Relaxed surfaces of CuHg2GaSe4 (I-4)

Miller indices refer to the conventional cell with roughly a = 5.9 Å, c = 11.6 Å. A slab's termination, or an adsorbate's site, needn't be the most stable one. Unless it was free, the lattice is the bulk crystal's, which may come from another functional.

A (102) slab (5 Cu, 5 Ga, 10 Hg and 20 Se atoms), relaxed in r2SCAN with the first 8 atoms held:
40
Lattice="5.9269 0 0 0 16.5543 0 0 0 22.7348" pbc="T T F"
Se 1.476 0.098 11.207
Ga 2.963 2.017 11.381
Se 1.711 4.103 11.39
Cu 2.963 6.155 11.381
Hg 2.963 10.294 11.381
Se 1.252 12.372 11.398
Hg 2.963 14.432 11.381
Se 1.487 8.047 11.528
Se 1.176 0.019 6.976
Se 1.679 8.262 7.017
Se 1.48 4.383 7.061
Se 1.29 12.237 7.284
Hg 2.521 2.031 7.742
Ga 2.629 6.282 7.838
Cu 2.498 10.307 7.811
Hg 2.515 14.515 7.752
Cu 0.171 16.511 9.136
Hg 0.196 8.486 9.2
Se 4.418 10.491 9.162
Hg 5.889 4.093 9.32
Ga 5.915 12.418 9.27
Se 4.682 14.523 9.308
Se 4.36 6.31 9.417
Se 4.491 1.84 9.464
Se 4.539 6.185 13.24
Se 4.726 10.296 13.442
Hg 0.058 0.036 13.538
Se 4.19 1.998 13.472
Ga 5.921 8.162 13.478
Cu 0.133 12.328 13.568
Se 4.503 14.224 13.568
Hg 0.164 3.935 13.66
Ga 2.586 14.375 14.94
Hg 2.657 5.843 15.014
Hg 2.596 10.251 14.957
Cu 2.43 1.857 15.053
Se 1.231 8.109 15.54
Se 1.395 12.465 15.612
Se 1.562 16.34 15.722
Se 1.454 3.78 15.922

A (102) slab (10 Cu, 10 Ga, 20 Hg and 40 Se atoms), relaxed in r2SCAN with the first 32 atoms held:
80
Lattice="5.9269 0 0 0 33.1087 0 0 0 24.4831" pbc="T T F"
Se 1.476 0.098 11.207
Se 1.476 16.653 11.207
Ga 2.963 2.017 11.381
Se 1.711 4.103 11.39
Cu 2.963 6.155 11.381
Hg 2.963 10.294 11.381
Se 1.252 12.372 11.398
Hg 2.963 14.432 11.381
Ga 2.963 18.571 11.381
Se 1.711 20.657 11.39
Cu 2.963 22.709 11.381
Hg 2.963 26.848 11.381
Se 1.252 28.926 11.398
Hg 2.963 30.987 11.381
Se 1.487 8.047 11.528
Se 1.487 24.601 11.528
Se 4.44 6.254 13.276
Se 4.44 22.808 13.276
Hg 0 4.033 13.449
Ga 0 8.172 13.449
Cu 0 12.31 13.449
Hg 0 16.449 13.449
Hg 0 20.587 13.449
Ga 0 24.726 13.449
Cu 0 28.865 13.449
Hg 0 33.003 13.449
Se 4.216 1.973 13.467
Se 4.675 10.258 13.459
Se 4.216 18.527 13.467
Se 4.675 26.812 13.459
Se 4.451 14.202 13.596
Se 4.451 30.757 13.596
Se 1.167 0.015 6.973
Se 1.502 4.376 7.041
Se 1.654 8.246 7.029
Se 1.139 16.536 6.989
Se 1.524 24.867 7.072
Se 1.227 12.187 7.268
Se 1.266 28.803 7.27
Hg 2.534 2.01 7.728
Ga 2.633 6.275 7.839
Cu 2.473 10.287 7.82
Hg 2.494 14.398 7.753
Cu 2.456 26.868 7.823
Hg 2.514 31.063 7.756
Hg 2.903 17.881 8.013
Ga 2.396 22.981 8.114
Hg 0.776 21.057 8.702
Cu 0.173 33.061 9.136
Hg 0.167 8.468 9.214
Se 4.398 10.496 9.16
Cu 0.078 16.664 9.185
Se 4.386 27.075 9.159
Hg 5.921 4.071 9.29
Ga 5.893 12.425 9.288
Se 4.67 14.557 9.291
Hg 5.882 24.912 9.295
Ga 5.917 28.969 9.274
Se 4.678 31.081 9.314
Se 4.361 6.288 9.419
Se 4.326 22.717 9.382
Se 4.492 1.84 9.461
Se 4.668 18.708 9.516
Cu 2.394 1.844 14.977
Hg 2.519 5.834 15.041
Hg 2.499 10.375 14.962
Ga 2.532 14.553 14.967
Hg 2.55 26.724 15.001
Ga 2.513 30.903 14.956
Se 1.21 8.173 15.526
Se 1.307 12.607 15.518
Cu 2.859 18.576 15.452
Hg 2.758 22.387 15.476
Se 1.318 28.964 15.521
Se 1.216 24.553 15.566
Se 1.574 16.571 15.676
Se 1.512 32.891 15.676
Se 1.308 3.738 15.766
Se 0.268 20.285 16.072
Se 3.823 20.331 16.69

A (110) slab (3 Cu, 3 Ga, 6 Hg and 12 Se atoms), relaxed in r2SCAN with the first 8 atoms held:
24
Lattice="7.1377 0 0 -2.2162 6.785 0 0 0 24.9419" pbc="T T F"
Se 3.522 2.427 11.261
Ga 3.569 0 11.427
Hg -1.108 3.392 11.427
Se -0.969 6.076 11.593
Se 2.635 6.06 13.364
Cu 0 0 13.523
Hg 2.461 3.392 13.523
Se -0.021 2.399 13.681
Se -1.179 5.871 6.968
Se 3.64 2.807 7.052
Hg 3.298 0.324 7.742
Ga 5.737 3.647 7.732
Se 0.223 2.665 9.115
Cu 2.621 3.306 9.196
Hg 4.917 6.765 9.363
Se 2.447 5.743 9.482
Se -1.232 5.861 15.476
Ga -1.115 3.462 15.633
Se 3.784 2.497 15.653
Hg 1.301 6.497 15.863
Cu 2.327 3.677 17.017
Hg 6.526 0.461 17.488
Se 0.159 2.878 17.578
Se 2.406 5.719 18.092

A (103) slab (4 Cu, 4 Ga, 8 Hg and 16 Se atoms), relaxed in r2SCAN with the first 12 atoms held:
32
Lattice="5.9269 0 0 -2.9635 10.6029 0 0 0 26.6679" pbc="T T F"
Hg 2.963 9.692 11.107
Se 4.216 1.124 11.53
Hg 0 3.148 11.915
Se -1.487 5.36 12.178
Ga 0 7.208 12.722
Se -1.252 9.252 13.138
Cu 2.963 0.664 13.529
Se 1.487 2.491 14.042
Hg 2.963 4.723 14.337
Se 1.252 6.758 14.759
Hg 2.963 8.782 15.144
Se 4.44 0.39 15.407
Se 4.103 1.708 7.364
Se 4.063 5.899 7.899
Cu -0.103 0.493 8.107
Hg -0.437 3.724 8.331
Se -1.316 10.02 8.999
Hg -0.199 7.209 9.148
Ga 2.93 1.418 9.462
Se 1.705 3.535 9.86
Cu 3.175 5.509 10.101
Se 1.617 7.354 10.858
Ga 0.014 2.171 15.964
Se -1.175 4.303 16.315
Cu 0.087 6.303 16.889
Se -1.417 8.164 17.216
Hg 2.622 4.002 17.797
Hg 0.03 10.545 17.855
Se 1.179 1.841 18.048
Ga 2.557 8.035 18.567
Se 1.4 6.018 18.869
Se 1.761 9.904 19.636

A (101) slab (6 Cu, 6 Ga, 12 Hg and 24 Se atoms), relaxed in r2SCAN with the first 22 atoms held:
48
Lattice="5.9269 0 0 0 12.9869 0 0 0 29.9611" pbc="T T F"
Se 4.216 0.489 11.698
Se 1.252 6.982 11.698
Hg 2.963 5.007 12.344
Hg 0 11.5 12.344
Se 1.487 2.924 13.198
Se 4.451 9.417 13.198
Cu 2.963 1.084 13.662
Cu 0 7.577 13.662
Se 4.675 5.635 14.325
Se 1.711 12.128 14.325
Ga 0 3.654 14.981
Ga 2.963 10.148 14.981
Se 4.44 1.781 15.427
Se 1.476 8.274 15.427
Hg 2.963 6.225 16.299
Hg 0 12.718 16.299
Se 1.252 4.277 16.972
Se 4.216 10.771 16.972
Hg 2.963 2.302 17.617
Hg 0 8.795 17.617
Se 1.487 0.219 18.472
Se 4.451 6.712 18.472
Se 4.231 12.132 7.686
Se 1.158 5.494 7.791
Hg 2.942 7.159 8.12
Se 1.664 1.775 8.813
Cu 5.608 10.802 8.872
Cu 2.534 3.942 8.952
Se 4.844 8.447 9.082
Ga 3.102 12.96 9.518
Ga 5.88 6.289 9.763
Se 4.454 4.396 10.233
Se 1.522 11.071 10.212
Hg 0.162 2.139 10.841
Hg 2.912 9.026 11.039
Cu 0.111 4.957 18.998
Cu 3.088 11.483 18.981
Se 4.767 2.917 19.601
Se 1.76 9.465 19.587
Ga 2.951 7.446 20.215
Ga 0.053 0.847 20.331
Se 1.798 5.36 20.738
Se 4.257 12.234 20.924
Hg 5.62 10.11 21.004
Hg 2.958 2.382 21.26
Hg 5.875 6.572 21.777
Se 4.082 8.166 22.292
Se 1.036 1.422 22.427
